Relaxed structures: Ni(111) on LaAlO3(10−14) (rhombohedral perovskite structure)

The metal film is strained to fit the substrate, and the learned potential PET-MAD placed it. DFT then relaxed the substrate's upper half and the film's two nearest planes, with the rest of the film rigid.

The substrate's slab alone (24 Al, 24 La and 72 O atoms), relaxed in r2SCAN+rVV10:
120
Lattice="-9.2664 0 0 0.0111 -13.1086 0 0 0 28.6236" pbc="T T F"
O -5.181 -12.281 5.5
O -0.94 -11.727 5.5
O -8.274 -7.912 5.5
O -4.033 -7.357 5.5
O -2.1 -3.542 5.5
O -7.125 -2.988 5.5
La -3.074 -12.022 6.442
La 0.005 -9.826 6.442
La -6.166 -7.653 6.442
La -3.088 -5.456 6.442
La -9.259 -3.283 6.442
La -6.18 -1.087 6.442
O -7.683 -12.048 6.476
O -4.646 -9.794 6.476
O -1.509 -7.679 6.476
O -7.738 -5.425 6.476
O -4.602 -3.309 6.476
O -1.564 -1.055 6.476
Al -0.106 -12.923 6.59
Al -6.032 -11.097 6.59
Al -3.198 -8.553 6.59
Al -9.124 -6.727 6.59
Al -6.291 -4.184 6.59
Al -2.95 -2.357 6.59
O -2.282 -9.931 7.612
O -7.026 -9.774 7.612
O -5.375 -5.561 7.612
O -0.852 -5.405 7.612
O -8.467 -1.192 7.612
O -3.945 -1.035 7.612
O -0.627 -12.089 8.087
O -5.419 -11.865 8.087
O -3.719 -7.72 8.087
O -8.512 -7.495 8.087
O -6.812 -3.35 8.087
O -2.338 -3.126 8.087
Al -4.604 -13.104 9.183
O -3.004 -12.094 9.175
La -7.697 -12.007 9.212
Al -1.524 -10.909 9.183
La -4.611 -9.821 9.212
O -0.041 -9.735 9.175
Al -7.697 -8.734 9.183
O -6.096 -7.725 9.175
La -1.523 -7.638 9.212
Al -4.617 -6.54 9.183
La -7.704 -5.452 9.212
O -3.133 -5.365 9.175
Al -1.523 -4.365 9.183
O -9.189 -3.355 9.175
La -4.616 -3.268 9.212
Al -7.709 -2.17 9.183
La -1.53 -1.082 9.212
O -6.226 -0.996 9.175
O -6.965 -9.94 10.459
O -2.418 -9.818 10.459
O -0.791 -5.57 10.459
O -5.511 -5.448 10.459
O -3.884 -1.201 10.459
O -8.604 -1.079 10.459
O -5.246 -12.002 10.608
O -0.699 -11.88 10.608
O -8.339 -7.633 10.608
O -3.792 -7.511 10.608
O -2.165 -3.263 10.608
O -6.884 -3.141 10.608
Al -9.235 -13.087 11.883
O -7.625 -12.086 11.891
La -3.054 -12.001 11.854
Al -6.141 -10.912 11.883
La -9.235 -9.814 11.854
O -4.662 -9.727 11.891
Al -3.061 -8.717 11.883
O -1.451 -7.716 11.891
La -6.147 -7.631 11.854
Al -9.233 -6.542 11.883
O -7.754 -5.357 11.891
La -3.061 -5.445 11.854
Al -6.153 -4.348 11.883
La -9.239 -3.262 11.854
O -4.544 -3.347 11.891
Al -3.059 -2.173 11.883
La -6.154 -1.075 11.854
O -1.58 -0.988 11.891
O -2.246 -9.957 12.978
O -7.038 -9.731 12.978
O -5.339 -5.587 12.978
O -0.865 -5.362 12.978
O -8.431 -1.217 12.978
O -3.957 -0.992 12.978
O -0.639 -12.048 13.454
O -5.384 -11.89 13.454
O -3.732 -7.678 13.454
O -8.476 -7.521 13.454
O -6.824 -3.308 13.454
O -2.303 -3.151 13.454
Al -1.635 -10.726 14.474
Al -7.56 -8.899 14.474
Al -4.727 -6.356 14.474
Al -1.387 -4.53 14.474
Al -7.82 -1.987 14.474
Al -4.479 -0.16 14.474
La -7.671 -11.997 14.623
O -3.021 -12.027 14.588
O -9.249 -9.774 14.587
La -4.593 -9.8 14.624
O -6.113 -7.658 14.588
La -1.497 -7.628 14.623
La -7.685 -5.431 14.624
O -3.075 -5.404 14.587
O -9.206 -3.288 14.588
La -4.59 -3.258 14.623
La -1.511 -1.061 14.624
O -6.168 -1.034 14.587
O -6.726 -10.095 15.565
O -2.485 -9.542 15.565
O -0.552 -5.725 15.565
O -5.577 -5.172 15.565
O -3.645 -1.356 15.565
O -8.67 -0.802 15.565

The strained film alone (88 Ni atoms), relaxed in r2SCAN+rVV10:
88
Lattice="-9.2664 0 0 0.0111 -13.1086 0 0 0 28.6236" pbc="T T F"
Ni -1.747 -12.844 17.935
Ni -8.487 -12.248 17.935
Ni -5.96 -11.652 17.935
Ni -3.434 -11.056 17.935
Ni -0.907 -10.46 17.935
Ni -7.647 -9.865 17.935
Ni -5.12 -9.269 17.935
Ni -2.593 -8.673 17.935
Ni -0.066 -8.077 17.935
Ni -6.806 -7.481 17.935
Ni -4.279 -6.886 17.935
Ni -1.753 -6.29 17.935
Ni -8.492 -5.694 17.935
Ni -5.966 -5.098 17.935
Ni -3.439 -4.502 17.935
Ni -0.912 -3.906 17.935
Ni -7.652 -3.31 17.935
Ni -5.125 -2.715 17.935
Ni -2.599 -2.119 17.935
Ni -0.072 -1.523 17.935
Ni -6.812 -0.927 17.935
Ni -4.285 -0.331 17.935
Ni -5.693 -13.082 19.878
Ni -3.166 -12.487 19.878
Ni -0.639 -11.891 19.878
Ni -7.379 -11.295 19.878
Ni -4.852 -10.699 19.878
Ni -2.325 -10.103 19.878
Ni -9.065 -9.507 19.878
Ni -6.538 -8.912 19.878
Ni -4.012 -8.316 19.878
Ni -1.485 -7.72 19.878
Ni -8.225 -7.124 19.878
Ni -5.698 -6.528 19.878
Ni -3.171 -5.932 19.878
Ni -0.645 -5.336 19.878
Ni -7.385 -4.741 19.878
Ni -4.858 -4.145 19.878
Ni -2.331 -3.549 19.878
Ni -9.071 -2.953 19.878
Ni -6.544 -2.357 19.878
Ni -4.018 -1.761 19.878
Ni -1.491 -1.165 19.878
Ni -8.23 -0.57 19.878
Ni -7.108 -12.729 21.83
Ni -4.581 -12.134 21.83
Ni -2.055 -11.538 21.83
Ni -8.794 -10.942 21.83
Ni -6.268 -10.346 21.83
Ni -3.741 -9.75 21.83
Ni -1.214 -9.154 21.83
Ni -7.954 -8.559 21.83
Ni -5.427 -7.963 21.83
Ni -2.901 -7.367 21.83
Ni -0.374 -6.771 21.83
Ni -7.114 -6.175 21.83
Ni -4.587 -5.579 21.83
Ni -2.06 -4.983 21.83
Ni -8.8 -4.388 21.83
Ni -6.273 -3.792 21.83
Ni -3.747 -3.196 21.83
Ni -1.22 -2.6 21.83
Ni -7.96 -2.004 21.83
Ni -5.433 -1.408 21.83
Ni -2.906 -0.812 21.83
Ni -0.38 -0.217 21.83
Ni -1.773 -12.928 23.831
Ni -8.513 -12.332 23.831
Ni -5.986 -11.736 23.831
Ni -3.459 -11.14 23.831
Ni -0.932 -10.545 23.831
Ni -7.672 -9.949 23.831
Ni -5.145 -9.353 23.831
Ni -2.619 -8.757 23.831
Ni -0.092 -8.161 23.831
Ni -6.832 -7.566 23.831
Ni -4.305 -6.97 23.831
Ni -1.778 -6.374 23.831
Ni -8.518 -5.778 23.831
Ni -5.991 -5.182 23.831
Ni -3.465 -4.586 23.831
Ni -0.938 -3.99 23.831
Ni -7.678 -3.394 23.831
Ni -5.151 -2.799 23.831
Ni -2.624 -2.203 23.831
Ni -0.098 -1.607 23.831
Ni -6.837 -1.011 23.831
Ni -4.311 -0.415 23.831
